Relaxed structures: Fd-3m YPt2(100) on Pm-3n V3Sb(100)

4 cells of YPt2(100) on 5 of V3Sb(100), with [011] along [012]; the film is strained by +1.5% and +1.5% in the plane and −1.4% along its normal. The learned potential PET-MAD placed the film on the substrate, for up to three pairs of terminations. DFT then relaxed up to 6 Å on each side of the interface, with the rest of the substrate held and the rest of the film rigid, and the same atoms of each slab alone.

The interface (56 Pt, 25 Sb, 75 V and 28 Y atoms), relaxed in r2SCAN+rVV10:
184
Lattice="4.8986 9.7972 0 -9.7972 4.8986 0 0 0 38.4" pbc="T T F"
Sb -2.455 2.44 7.026
Sb -7.354 7.338 7.026
Sb -2.455 7.338 7.026
Sb 2.443 7.338 7.026
Sb -2.455 12.237 7.026
V -8.616 4.887 7.421
V -6.089 4.89 7.424
V -3.718 4.887 7.421
V -1.191 4.89 7.424
V 1.181 4.887 7.421
V -6.089 9.788 7.424
V -3.718 9.786 7.421
V -1.191 9.788 7.424
V 1.181 9.786 7.421
V 3.708 9.788 7.424
V -0.004 2.45 8.375
V -4.903 7.348 8.375
V -0.004 7.348 8.375
V -4.903 12.247 8.375
V -0.004 12.247 8.375
V -2.452 1.234 9.615
V -2.452 3.661 9.609
V -7.35 6.132 9.615
V -2.452 6.132 9.615
V 2.447 6.132 9.615
V -7.351 8.56 9.609
V -2.452 8.56 9.609
V 2.446 8.56 9.609
V -2.452 11.031 9.615
V -2.452 13.458 9.609
Sb -4.9 4.897 9.755
Sb -0.002 4.897 9.755
Sb -4.9 9.796 9.755
Sb -0.002 9.796 9.755
Sb 4.897 9.796 9.755
V -0.001 2.447 10.882
V -4.899 7.346 10.882
V -0.001 7.346 10.882
V -4.899 12.244 10.882
V -0.001 12.244 10.882
Sb -2.449 2.449 12.113
V -8.572 4.899 12.113
V -6.123 4.899 12.113
V -3.674 4.899 12.113
V -1.225 4.899 12.113
V 1.225 4.899 12.113
Sb -7.348 7.348 12.113
Sb -2.449 7.348 12.113
Sb 2.449 7.348 12.113
V -6.123 9.797 12.113
V -3.674 9.797 12.113
V -1.225 9.797 12.113
V 1.225 9.797 12.113
V 3.674 9.797 12.113
Sb -2.449 12.246 12.113
V -0.006 7.328 13.347
V -0.001 2.427 13.366
V -4.903 7.362 13.357
V -0.003 12.239 13.358
V -4.898 12.259 13.356
Sb -4.885 4.89 14.479
V -7.349 6.094 14.523
V 2.432 6.121 14.547
V -2.474 8.583 14.533
Sb -4.904 9.821 14.495
Sb -0.018 9.805 14.511
V -2.446 11.034 14.53
V -2.446 13.453 14.542
Sb -4.893 14.671 14.544
V -2.437 1.244 14.612
V -2.444 3.647 14.585
Sb 0.014 4.877 14.557
V -2.416 6.136 14.587
V -7.357 8.542 14.558
V 2.432 8.58 14.57
V -4.852 7.343 15.809
V -0.055 7.372 15.814
V -4.806 2.445 15.902
V 0.056 2.396 15.865
V -4.927 12.251 15.976
V -3.688 4.972 16.84
V -6.184 9.789 16.803
V -5.982 4.784 16.885
V -1.236 5.008 16.927
V 1.177 9.834 16.869
V 3.719 9.8 16.946
V -3.763 9.869 16.896
V -8.523 4.878 16.951
Sb -7.224 7.232 16.962
Sb 2.336 7.389 16.985
Sb -2.458 7.494 17.04
V -1.187 9.815 16.965
Sb -2.39 12.253 16.985
Sb -2.333 2.448 17.144
V 1.089 4.915 17.091
V -0.054 6.868 18.331
V 0.302 1.65 18.42
V -4.732 8.461 18.456
V -4.257 3.563 18.785
V -6.196 10.972 18.899
Pt -5.191 13.308 18.926
Pt -0.158 10.894 18.961
Pt -2.91 5.852 19.125
Pt -7.637 8.573 19.123
Y -6 6.021 19.725
Y 1.877 9.033 19.796
Y -3.173 11.189 19.778
Y -0.798 4.05 19.87
Pt 1.614 5.942 20.501
Pt -0.774 0.991 20.6
Pt -5.759 3.228 20.713
Pt -8.284 4.508 20.673
Pt -0.916 7.029 20.732
Pt -3.336 8.103 20.673
Pt -3.265 2.201 20.766
Pt -5.666 9.494 20.76
Y -8.183 7.54 21.718
Y -0.812 9.886 21.653
Y -5.694 12.409 21.734
Y -3.393 5.082 21.769
Pt 1.056 7.654 22.491
Pt -1.366 2.718 22.555
Pt -6.368 5.112 22.558
Pt -0.107 5.193 22.619
Pt -5.135 7.596 22.624
Pt -3.809 9.99 22.572
Pt 2.335 10.076 22.633
Pt -2.684 12.469 22.602
Y -4.539 2.583 23.514
Y -9.388 5.101 23.518
Y -6.977 10.006 23.544
Y -2.072 7.566 23.578
Pt 0.4 3.262 24.46
Pt -2.05 4.487 24.46
Pt -4.499 5.711 24.46
Pt -6.948 6.936 24.46
Pt 2.849 8.161 24.46
Pt 0.4 9.385 24.46
Pt -2.05 10.61 24.46
Pt -4.499 11.834 24.46
Y -2.05 1.425 25.401
Y -6.948 3.874 25.401
Y 0.4 6.324 25.401
Y -4.499 8.773 25.401
Pt -3.887 3.874 26.342
Pt -8.785 6.324 26.342
Pt -2.662 6.324 26.342
Pt -7.561 8.773 26.342
Pt -1.437 8.773 26.342
Pt -6.336 11.222 26.342
Pt -0.213 11.222 26.342
Pt -5.111 13.671 26.342
Y -0.714 3.818 27.263
Y -5.612 6.267 27.263
Y 1.736 8.717 27.263
Y -3.163 11.166 27.263
Pt -3.184 1.995 28.147
Pt -8.082 4.444 28.147
Pt -0.735 6.893 28.147
Pt -5.633 9.343 28.147
Pt -0.752 0.778 28.307
Pt -5.651 3.228 28.307
Pt 1.697 5.677 28.307
Pt -3.201 8.126 28.307
Y -3.101 5.013 29.007
Y -8 7.462 29.007
Y -0.652 9.912 29.007
Y -5.551 12.361 29.007
Pt -1.466 2.733 30.084
Pt -0.292 5.084 30.09
Pt -6.364 5.182 30.084
Pt -5.19 7.533 30.09
Pt 0.984 7.631 30.084
Pt 2.158 9.982 30.09
Pt -3.915 10.081 30.084
Pt -2.741 12.432 30.09
Y -4.414 2.608 30.954
Y -9.313 5.057 30.954
Y -1.965 7.506 30.954
Y -6.863 9.956 30.954
Pt 0.886 3.025 31.433
Pt -4.012 5.475 31.433
Pt 3.336 7.924 31.433
Pt -1.563 10.373 31.433

The strained slab of Fd-3m YPt2(100) alone (56 Pt and 28 Y atoms), relaxed in r2SCAN+rVV10:
84
Lattice="4.8986 9.7972 0 -9.7972 4.8986 0 0 0 25.6" pbc="T T F"
Pt -2.894 5.844 6.766
Pt -7.793 8.293 6.766
Pt -0.445 10.742 6.766
Pt -5.343 13.191 6.766
Y -0.884 3.727 7.249
Y -5.782 6.176 7.249
Y 1.566 8.625 7.249
Y -3.333 11.075 7.249
Pt -0.746 0.814 8.106
Pt -3.309 2.091 8.108
Pt -5.645 3.263 8.106
Pt -8.207 4.54 8.108
Pt 1.703 5.713 8.106
Pt -0.859 6.989 8.108
Pt -3.195 8.162 8.106
Pt -5.758 9.438 8.108
Y -3.364 4.887 9.175
Y -8.262 7.337 9.175
Y -0.914 9.786 9.175
Y -5.813 12.235 9.175
Pt -0.235 5.026 9.886
Pt -5.133 7.475 9.886
Pt 2.215 9.924 9.886
Pt -2.684 12.374 9.886
Pt -1.475 2.553 10.016
Pt -6.373 5.002 10.016
Pt 0.975 7.451 10.016
Pt -3.924 9.9 10.016
Y -4.563 2.511 10.957
Y -9.462 4.96 10.957
Y -2.114 7.409 10.957
Y -7.013 9.859 10.957
Pt 0.395 3.238 11.859
Pt -2.054 4.462 11.859
Pt -4.503 5.687 11.859
Pt -6.953 6.912 11.859
Pt 2.845 8.136 11.859
Pt 0.395 9.361 11.859
Pt -2.054 10.586 11.859
Pt -4.503 11.81 11.859
Y -2.054 1.401 12.8
Y -6.953 3.85 12.8
Y 0.395 6.299 12.8
Y -4.503 8.749 12.8
Pt -3.891 3.85 13.741
Pt -8.79 6.299 13.741
Pt -2.666 6.299 13.741
Pt -7.565 8.749 13.741
Pt -1.442 8.749 13.741
Pt -6.34 11.198 13.741
Pt -0.217 11.198 13.741
Pt -5.116 13.647 13.741
Y -0.718 3.794 14.662
Y -5.617 6.243 14.662
Y 1.731 8.692 14.662
Y -3.167 11.142 14.662
Pt -3.188 1.971 15.546
Pt -8.087 4.42 15.546
Pt -0.739 6.869 15.546
Pt -5.637 9.319 15.546
Pt -0.756 0.754 15.706
Pt -5.655 3.203 15.706
Pt 1.693 5.653 15.706
Pt -3.206 8.102 15.706
Y -3.106 4.989 16.406
Y -8.004 7.438 16.406
Y -0.656 9.887 16.406
Y -5.555 12.337 16.406
Pt -1.47 2.708 17.483
Pt -0.296 5.059 17.489
Pt -6.369 5.158 17.483
Pt -5.195 7.509 17.489
Pt 0.979 7.607 17.483
Pt 2.153 9.958 17.489
Pt -3.919 10.056 17.483
Pt -2.745 12.407 17.489
Y -4.418 2.583 18.353
Y -9.317 5.033 18.353
Y -1.969 7.482 18.353
Y -6.868 9.931 18.353
Pt 0.882 3.001 18.832
Pt -4.016 5.45 18.832
Pt 3.332 7.9 18.832
Pt -1.567 10.349 18.832

The interface (56 Pt, 25 Sb, 75 V and 28 Y atoms), relaxed in r2SCAN+rVV10:
184
Lattice="4.8986 9.7972 0 -9.7972 4.8986 0 0 0 38.4" pbc="T T F"
Sb -2.455 2.44 7.069
Sb -7.354 7.338 7.069
Sb -2.455 7.338 7.069
Sb 2.443 7.338 7.069
Sb -2.455 12.237 7.069
V -8.616 4.887 7.464
V -6.089 4.89 7.467
V -3.718 4.887 7.464
V -1.191 4.89 7.467
V 1.181 4.887 7.464
V -6.089 9.788 7.467
V -3.718 9.786 7.464
V -1.191 9.788 7.467
V 1.181 9.786 7.464
V 3.708 9.788 7.467
V -0.004 2.45 8.418
V -4.903 7.348 8.418
V -0.004 7.348 8.418
V -4.903 12.247 8.418
V -0.004 12.247 8.418
V -2.452 1.234 9.658
V -2.452 3.661 9.652
V -7.35 6.132 9.658
V -2.452 6.132 9.658
V 2.447 6.132 9.658
V -7.351 8.56 9.652
V -2.452 8.56 9.652
V 2.446 8.56 9.652
V -2.452 11.031 9.658
V -2.452 13.458 9.652
Sb -4.9 4.897 9.798
Sb -0.002 4.897 9.798
Sb -4.9 9.796 9.798
Sb -0.002 9.796 9.798
Sb 4.897 9.796 9.798
V -0.001 2.447 10.925
V -4.899 7.346 10.925
V -0.001 7.346 10.925
V -4.899 12.244 10.925
V -0.001 12.244 10.925
Sb -2.449 2.449 12.156
V -8.572 4.899 12.156
V -6.123 4.899 12.156
V -3.674 4.899 12.156
V -1.225 4.899 12.156
V 1.225 4.899 12.156
Sb -7.348 7.348 12.156
Sb -2.449 7.348 12.156
Sb 2.449 7.348 12.156
V -6.123 9.797 12.156
V -3.674 9.797 12.156
V -1.225 9.797 12.156
V 1.225 9.797 12.156
V 3.674 9.797 12.156
Sb -2.449 12.246 12.156
V 0.005 2.446 13.342
V -0.003 12.244 13.349
V -4.897 7.333 13.41
V 0 7.347 13.369
V -4.899 12.262 13.411
Sb -4.901 9.799 14.522
Sb -0.008 0.005 14.606
V -2.446 1.228 14.59
V -7.353 3.68 14.557
V -2.451 3.666 14.593
Sb -4.887 4.891 14.607
Sb -0.004 4.933 14.57
V -7.337 6.115 14.556
V -2.451 6.149 14.646
V 2.45 6.148 14.62
V -7.363 8.566 14.576
V -2.451 8.552 14.611
Sb 0.007 9.76 14.581
V -2.43 11.027 14.574
V 2.454 8.544 14.653
V 0.023 2.502 15.803
V -0.01 12.195 15.81
V -4.842 7.345 15.894
V -4.953 12.252 15.909
V -0.002 7.342 15.965
V -6.181 9.828 16.84
V -3.613 9.782 16.828
V 1.164 4.842 17.017
V -1.237 4.911 16.99
Sb -7.245 7.292 16.981
V -1.15 9.85 17.037
V 1.25 9.783 17.008
Sb -2.529 12.295 16.975
Sb -2.443 2.447 17.068
V -6.04 4.803 17.075
V -3.754 4.841 17.122
V -8.647 4.98 17.067
Sb -2.447 7.413 17.132
V 3.769 9.848 17.127
Sb 2.433 7.295 17.159
V 0.074 2.506 17.98
V -0.044 12.173 18.019
V -0.048 7.26 18.483
V -5.19 8.637 18.545
V -4.575 10.976 18.554
Pt -5.147 6.252 18.991
Pt -4.625 13.365 19.021
Pt -0.062 4.668 19.278
Pt -2.498 5.722 19.283
Pt 2.525 9.031 19.319
Pt 0.066 10.014 19.301
Pt -7.634 8.066 19.53
Pt -2.119 11.622 19.549
Y 2.518 6.041 20.116
Y -2.489 8.739 20.08
Y 0.041 1.152 20.427
Y -4.871 3.821 20.445
Pt -5.406 8.563 21.112
Pt -4.358 11.124 21.113
Pt 1.878 11.104 21.128
Pt -0.645 6.405 21.159
Pt -1.789 3.905 21.275
Pt -6.67 6.191 21.277
Pt -3.08 13.491 21.288
Pt 0.814 8.657 21.414
Y -3.624 6.319 22.122
Y 1.181 3.765 22.173
Y 3.708 8.489 22.152
Y -1.125 11.007 22.179
Pt -1.196 1.912 23.041
Pt -3.613 9.265 23.018
Pt -3.646 3.092 23.072
Pt -6.117 4.322 23.114
Pt -8.521 5.574 23.119
Pt 1.225 6.671 23.071
Pt -1.147 8.04 23.138
Pt -6.087 10.409 23.06
Y -1.25 4.961 24.022
Y -6.127 7.391 23.994
Y 1.324 9.868 24.032
Y -3.615 12.279 24.001
Pt 0.634 2.498 24.951
Pt -4.265 4.947 24.951
Pt 1.858 4.947 24.951
Pt -3.04 7.397 24.951
Pt 3.083 7.397 24.951
Pt -1.816 9.846 24.951
Pt 4.308 9.846 24.951
Pt -0.591 12.295 24.951
Y -2.428 2.498 25.892
Y -7.327 4.948 25.892
Y 0.021 7.397 25.892
Y -4.877 9.846 25.892
Pt -0.017 4.316 26.827
Pt -2.446 5.544 26.846
Pt -4.915 6.766 26.827
Pt -7.344 7.993 26.846
Pt 2.433 9.215 26.827
Pt 0.004 10.443 26.846
Pt -2.466 11.664 26.827
Pt -4.895 12.892 26.846
Y 0.047 1.322 27.697
Y -4.851 3.771 27.697
Y 2.497 6.22 27.697
Y -2.402 8.669 27.697
Pt -2.926 1.484 28.523
Pt -7.824 3.934 28.523
Pt -0.476 6.383 28.523
Pt -5.375 8.832 28.523
Pt -1.717 3.953 28.962
Pt -6.616 6.402 28.962
Pt 0.732 8.851 28.962
Pt -4.166 11.301 28.962
Y 1.27 3.783 29.508
Y -3.629 6.232 29.508
Y 3.719 8.682 29.508
Y -1.179 11.131 29.508
Pt -1.143 1.796 30.527
Pt -3.778 3.078 30.531
Pt -6.042 4.245 30.527
Pt -8.677 5.527 30.531
Pt 1.306 6.694 30.527
Pt -1.329 7.976 30.531
Pt -3.593 9.144 30.527
Pt -6.227 10.425 30.531
Y -0.997 5.354 31.375
Y -5.895 7.803 31.375
Y 1.453 10.252 31.375
Y -3.446 12.701 31.375

The strained slab of Fd-3m YPt2(100) alone (56 Pt and 28 Y atoms), relaxed in r2SCAN+rVV10:
84
Lattice="4.8986 9.7972 0 -9.7972 4.8986 0 0 0 25.6" pbc="T T F"
Pt -2.463 5.592 6.846
Pt -7.363 8.039 6.846
Pt -0.011 10.495 6.845
Pt -4.909 12.945 6.845
Pt 0.123 4.3 6.904
Pt -4.776 6.748 6.904
Pt 2.569 9.19 6.905
Pt -2.329 11.64 6.905
Y 0.092 1.254 7.509
Y -4.808 3.704 7.508
Y 2.53 6.159 7.505
Y -2.365 8.606 7.505
Pt -1.826 3.733 8.607
Pt -0.618 6.147 8.649
Pt -6.723 6.184 8.61
Pt -5.516 8.598 8.647
Pt 0.617 8.634 8.607
Pt 1.837 11.043 8.648
Pt -4.281 11.086 8.609
Pt -3.061 13.494 8.647
Y 1.288 3.718 9.48
Y -3.611 6.167 9.48
Y 3.738 8.614 9.48
Y -1.161 11.063 9.48
Pt -1.039 1.822 10.292
Pt -5.938 4.27 10.292
Pt 1.411 6.721 10.289
Pt -3.488 9.169 10.288
Pt -3.473 3.036 10.574
Pt -8.372 5.485 10.574
Pt -1.023 7.934 10.577
Pt -5.922 10.383 10.577
Y -1.17 4.929 11.404
Y -6.068 7.379 11.404
Y 1.281 9.829 11.404
Y -3.618 12.279 11.404
Pt 0.643 2.506 12.306
Pt -4.255 4.955 12.306
Pt 1.868 4.955 12.306
Pt -3.031 7.404 12.306
Pt 3.092 7.404 12.306
Pt -1.806 9.854 12.306
Pt 4.317 9.854 12.306
Pt -0.582 12.303 12.306
Y -2.418 2.506 13.247
Y -7.317 4.955 13.247
Y 0.031 7.404 13.247
Y -4.868 9.854 13.247
Pt -0.007 4.324 14.182
Pt -2.436 5.552 14.202
Pt -4.906 6.773 14.182
Pt -7.335 8.001 14.202
Pt 2.442 9.223 14.182
Pt 0.013 10.45 14.202
Pt -2.457 11.672 14.182
Pt -4.885 12.9 14.202
Y 0.057 1.329 15.052
Y -4.842 3.779 15.052
Y 2.506 6.228 15.052
Y -2.393 8.677 15.052
Pt -2.916 1.492 15.879
Pt -7.815 3.941 15.879
Pt -0.467 6.391 15.879
Pt -5.365 8.84 15.879
Pt -1.707 3.961 16.317
Pt -6.606 6.41 16.317
Pt 0.742 8.859 16.317
Pt -4.157 11.308 16.317
Y 1.28 3.791 16.863
Y -3.619 6.24 16.863
Y 3.729 8.689 16.863
Y -1.17 11.138 16.863
Pt -1.134 1.803 17.883
Pt -3.769 3.085 17.887
Pt -6.032 4.253 17.883
Pt -8.667 5.534 17.887
Pt 1.315 6.702 17.883
Pt -1.319 7.984 17.887
Pt -3.583 9.151 17.883
Pt -6.218 10.433 17.887
Y -0.987 5.361 18.73
Y -5.886 7.81 18.73
Y 1.462 10.26 18.73
Y -3.437 12.709 18.73

The interface (56 Pt, 25 Sb, 75 V and 28 Y atoms), relaxed in r2SCAN+rVV10:
184
Lattice="4.8986 9.7972 0 -9.7972 4.8986 0 0 0 38.4" pbc="T T F"
Sb -2.455 2.44 7.15
Sb -7.354 7.338 7.15
Sb -2.455 7.338 7.15
Sb 2.443 7.338 7.15
Sb -2.455 12.237 7.15
V -8.616 4.887 7.545
V -6.089 4.89 7.548
V -3.718 4.887 7.545
V -1.191 4.89 7.548
V 1.181 4.887 7.545
V -6.089 9.788 7.548
V -3.718 9.786 7.545
V -1.191 9.788 7.548
V 1.181 9.786 7.545
V 3.708 9.788 7.548
V -0.004 2.45 8.5
V -4.903 7.348 8.5
V -0.004 7.348 8.5
V -4.903 12.247 8.5
V -0.004 12.247 8.5
V -2.452 1.234 9.739
V -2.452 3.661 9.733
V -7.35 6.132 9.739
V -2.452 6.132 9.739
V 2.447 6.132 9.739
V -7.351 8.56 9.733
V -2.452 8.56 9.733
V 2.446 8.56 9.733
V -2.452 11.031 9.739
V -2.452 13.458 9.733
Sb -4.9 4.897 9.879
Sb -0.002 4.897 9.879
Sb -4.9 9.796 9.879
Sb -0.002 9.796 9.879
Sb 4.897 9.796 9.879
V -0.001 2.447 11.006
V -4.899 7.346 11.006
V -0.001 7.346 11.006
V -4.899 12.244 11.006
V -0.001 12.244 11.006
Sb -2.449 2.449 12.237
V -8.572 4.899 12.237
V -6.123 4.899 12.237
V -3.674 4.899 12.237
V -1.225 4.899 12.237
V 1.225 4.899 12.237
Sb -7.348 7.348 12.237
Sb -2.449 7.348 12.237
Sb 2.449 7.348 12.237
V -6.123 9.797 12.237
V -3.674 9.797 12.237
V -1.225 9.797 12.237
V 1.225 9.797 12.237
V 3.674 9.797 12.237
Sb -2.449 12.246 12.237
V -4.907 7.364 13.426
V -0.013 2.437 13.457
V -4.901 2.472 13.498
V 0.01 7.356 13.463
V -4.898 12.245 13.484
V -7.392 6.109 14.638
V -7.351 8.571 14.63
Sb -4.845 9.828 14.62
Sb 0.028 9.823 14.627
Sb 4.877 9.775 14.63
V -2.477 3.666 14.711
Sb -4.944 4.892 14.656
Sb 0.011 4.895 14.652
V -2.428 6.139 14.69
V 2.472 6.147 14.7
V 2.439 8.545 14.749
V -2.414 8.577 14.67
V -2.436 1.273 14.759
V -2.422 11.078 14.779
V -2.464 13.431 14.765
V -0.147 2.467 15.935
V 0.105 7.333 15.92
V -4.891 7.363 15.866
V -4.84 12.229 16.06
V -0.051 12.252 16.065
V -6.265 9.628 16.802
V -3.625 5.039 16.926
V -8.662 4.938 17.01
Sb -7.482 7.305 17.027
V 1.229 9.674 17.037
V -1.12 9.758 16.997
V 3.671 9.905 17.005
V -1.163 4.951 17.053
Sb -2.384 7.419 17.138
V -3.711 9.772 17.101
V -6.118 4.99 17.21
V 1.109 4.974 17.185
Sb -2.577 2.535 17.337
Sb 2.606 7.276 17.33
Sb -2.452 12.254 17.422
V -4.963 7.62 18.125
V -0.118 1.895 18.332
V 0.067 7.621 18.323
V -4.842 3.789 18.506
V -5.135 10.47 18.637
Y -4.964 13.35 19.388
Y -0.048 10.819 19.488
Y -2.505 5.736 19.674
Y -7.472 8.576 19.688
Pt 2.916 10.634 19.775
Pt 0.36 5.697 19.876
Pt -5.407 5.91 20.013
Pt -6.737 3.558 20.143
Pt -3.168 10.895 20.137
Pt 1.505 8.248 20.255
Pt -4.439 8.556 20.342
Pt -0.674 3.176 20.453
Y -8.522 5.89 21.228
Y -1.445 8.446 21.21
Y -3.718 3.359 21.429
Y -6.224 11.037 21.412
Pt 3.594 9.063 22.024
Pt -6.244 7.632 22.128
Pt 1.229 10.3 22.087
Pt -1.316 11.465 22.095
Pt -3.72 12.725 22.088
Pt 1.168 4.278 22.191
Pt -1.257 5.358 22.167
Pt -3.767 6.594 22.15
Y 1.027 7.235 23.05
Y -1.213 2.203 23.093
Y -6.184 4.725 23.067
Y -3.738 9.684 23.104
Pt -9.236 4.784 23.945
Pt -0.686 9.598 23.93
Pt -3.153 4.708 23.985
Pt -1.943 7.16 24.039
Pt -8.053 7.265 24.046
Pt -6.705 9.628 23.977
Pt -5.573 12.164 24.027
Pt -4.401 2.244 24.054
Y -0.072 4.745 24.939
Y -4.971 7.194 24.939
Y 2.377 9.644 24.939
Y -2.521 12.093 24.939
Pt -0.072 1.683 25.88
Pt -2.521 2.908 25.88
Pt -4.971 4.133 25.88
Pt -7.42 5.357 25.88
Pt 2.377 6.582 25.88
Pt -0.072 7.807 25.88
Pt -2.521 9.031 25.88
Pt -4.971 10.256 25.88
Y -2.518 5.975 26.798
Y -7.417 8.425 26.798
Y -0.069 10.874 26.798
Y -4.968 13.323 26.798
Pt -1.903 1.09 27.747
Pt -6.801 3.539 27.747
Pt -0.683 3.522 27.73
Pt -5.581 5.972 27.73
Pt 0.546 5.988 27.747
Pt -4.352 8.438 27.747
Pt 1.767 8.421 27.73
Pt -3.132 10.87 27.73
Y -3.74 3.528 28.712
Y -8.638 5.977 28.712
Y -1.29 8.426 28.712
Y -6.189 10.876 28.712
Pt 1.17 4.126 29.546
Pt -3.728 6.575 29.546
Pt 3.619 9.025 29.546
Pt -1.279 11.474 29.546
Pt -1.31 5.36 29.551
Pt -6.209 7.81 29.551
Pt 1.139 10.259 29.551
Pt -3.76 12.708 29.551
Y -1.286 2.316 30.746
Y -6.185 4.766 30.746
Y 1.163 7.215 30.746
Y -3.736 9.664 30.746
Pt -4.308 2.393 31.302
Pt -3.169 4.679 31.325
Pt -9.206 4.843 31.302
Pt -8.068 7.128 31.325
Pt -1.858 7.292 31.302
Pt -0.72 9.578 31.325
Pt -6.757 9.741 31.302
Pt -5.619 12.027 31.325

The strained slab of Fd-3m YPt2(100) alone (56 Pt and 28 Y atoms), relaxed in r2SCAN+rVV10:
84
Lattice="4.8986 9.7972 0 -9.7972 4.8986 0 0 0 25.92" pbc="T T F"
Pt 2.845 6.289 6.731
Y -7.074 8.246 7.306
Y 4.157 8.799 7.369
Y 0.284 5.771 7.603
Y -0.075 10.877 7.557
Pt -0.283 2.999 8.12
Pt -2.246 1.323 8.239
Pt 1.387 8.27 8.222
Pt -2.915 10.705 8.227
Pt -6.376 3.446 8.279
Pt -5.752 5.966 8.269
Pt -4.421 8.612 8.361
Y -3.382 4.083 8.568
Y -1.512 8.306 9.232
Y -6.09 10.872 9.236
Y -8.48 5.947 9.361
Pt -3.829 12.818 9.76
Pt 1.317 4.306 9.871
Pt -1.192 5.382 9.971
Pt 3.513 9.056 10.024
Pt -3.764 6.558 10.052
Pt 1.012 10.122 10.14
Pt -6.175 7.765 10.183
Pt -1.461 11.475 10.271
Y -1.455 2.288 10.915
Y -5.938 4.541 10.943
Y 1.128 7.186 10.999
Y -3.764 9.656 11.096
Pt -3.137 4.57 11.784
Pt -9.264 4.768 11.889
Pt -0.793 9.525 11.941
Pt -6.834 9.685 11.93
Pt -5.529 12.12 11.934
Pt -1.968 7.051 12.011
Pt -8.11 7.294 11.997
Pt 0.498 11.91 12.048
Y -0.101 4.718 12.877
Y -4.999 7.167 12.877
Y 2.349 9.616 12.877
Y -2.55 12.066 12.877
Pt -0.101 1.656 13.818
Pt -2.55 2.881 13.818
Pt -4.999 4.105 13.818
Pt -7.449 5.33 13.818
Pt 2.349 6.555 13.818
Pt -0.101 7.779 13.818
Pt -2.55 9.004 13.818
Pt -4.999 10.229 13.818
Y -2.547 5.948 14.736
Y -7.446 8.397 14.736
Y -0.098 10.847 14.736
Y -4.996 13.296 14.736
Pt -1.931 1.062 15.684
Pt -6.83 3.512 15.684
Pt -0.711 3.495 15.668
Pt -5.61 5.944 15.668
Pt 0.518 5.961 15.684
Pt -4.381 8.41 15.684
Pt 1.738 8.394 15.668
Pt -3.161 10.843 15.668
Y -3.768 3.5 16.65
Y -8.667 5.95 16.65
Y -1.319 8.399 16.65
Y -6.218 10.848 16.65
Pt 1.141 4.099 17.484
Pt -1.339 5.333 17.489
Pt -3.757 6.548 17.484
Pt -6.238 7.782 17.489
Pt 3.591 8.997 17.484
Pt 1.11 10.231 17.489
Pt -1.308 11.447 17.484
Pt -3.789 12.681 17.489
Y -1.315 2.289 18.684
Y -6.214 4.738 18.684
Y 1.134 7.188 18.684
Y -3.764 9.637 18.684
Pt -4.336 2.366 19.24
Pt -9.235 4.815 19.24
Pt -1.887 7.265 19.24
Pt -6.786 9.714 19.24
Pt -3.198 4.652 19.263
Pt -8.097 7.101 19.263
Pt -0.749 9.55 19.263
Pt -5.647 11.999 19.263
